Relaxed structures from a DFT study of the aqueous cleavage of the B-O bond of [B(OH)F2-OSiH3]⁻ (a cluster model of borosilicate glass) by acid hydrolysis with H3O⁺; 3 further explicit waters

They can include metastable forms and fragments. Learned potentials proposed many of the starting structures.

The reactants' complex (1 B, 2 F, 13 H, 6 O and 1 Si atoms, singlet), relaxed in B3LYP-D4 in a continuum of water:
23
pbc="F F F"
O -1.527 0.348 -0.967
B -0.693 1.607 -0.813
F -1.537 2.576 -0.231
F -0.326 1.991 -2.112
O 0.467 1.358 0.007
Si 0.808 1.924 1.521
O 0.513 -2.149 1.492
O -0.363 -1.422 -2.438
O 1.693 -0.988 -0.718
O -1.874 -0.905 1.235
H -1.695 -0.137 -0.072
H 2.068 1.267 1.937
H 0.995 3.396 1.513
H -0.271 1.58 2.48
H 0.451 -3.111 1.389
H 1.381 -0.076 -0.5
H 1.022 -1.834 0.707
H -1.107 -0.338 -1.599
H 0.51 -1.377 -1.976
H 2.647 -0.921 -0.871
H -0.194 -1.121 -3.345
H -1.013 -1.383 1.381
H -1.953 -0.285 1.977

The products' complex (1 B, 2 F, 13 H, 6 O and 1 Si atoms, singlet), relaxed in B3LYP-D4 in a continuum of water:
23
pbc="F F F"
O 0.121 1.204 -0.436
B -0.21 1.577 0.928
F 0.517 2.706 1.349
F -1.59 1.809 1.09
O -1.003 -1.071 -1.289
Si -2.205 -1.033 -2.43
O 0.153 0.444 1.85
O 2.642 -0.137 1.876
O -1.085 -1.746 1.349
O 2.76 0.415 -0.767
H -0.579 -0.208 -1.019
H -2.627 -2.436 -2.638
H -1.705 -0.458 -3.705
H -3.36 -0.224 -1.964
H 1.158 0.225 1.899
H -1.992 -1.752 1.694
H -0.361 -0.429 1.686
H -0.08 1.919 -1.06
H 2.849 0.033 0.919
H -1.175 -1.652 0.368
H 3.176 0.498 2.378
H 2.783 -0.372 -1.333
H 1.812 0.689 -0.744

An intermediate (1 B, 2 F, 13 H, 6 O and 1 Si atoms, singlet), relaxed in B3LYP-D4 in a continuum of water:
23
pbc="F F F"
O 0.821 0.015 -2.141
B 0.969 1.205 -1.56
F 2.195 1.745 -1.43
F -0.06 2.011 -1.238
O 1.093 0.369 0.848
Si 2.476 0.762 1.676
O -1.637 -0.898 -2.353
O -1.495 1.089 1.529
O 0.307 -2.137 0.513
O -2.266 -1.193 0.28
H 0.863 -0.598 0.714
H 3.68 0.247 0.979
H 2.443 0.199 3.049
H 2.52 2.24 1.742
H -2.233 -0.263 -2.778
H -0.129 -0.307 -2.229
H -1.974 -0.996 -1.427
H -1.757 1.894 1.058
H -0.544 0.958 1.302
H 0.584 -2.469 -0.355
H -0.658 -1.951 0.419
H -3.08 -1.581 0.635
H -2.119 -0.34 0.768
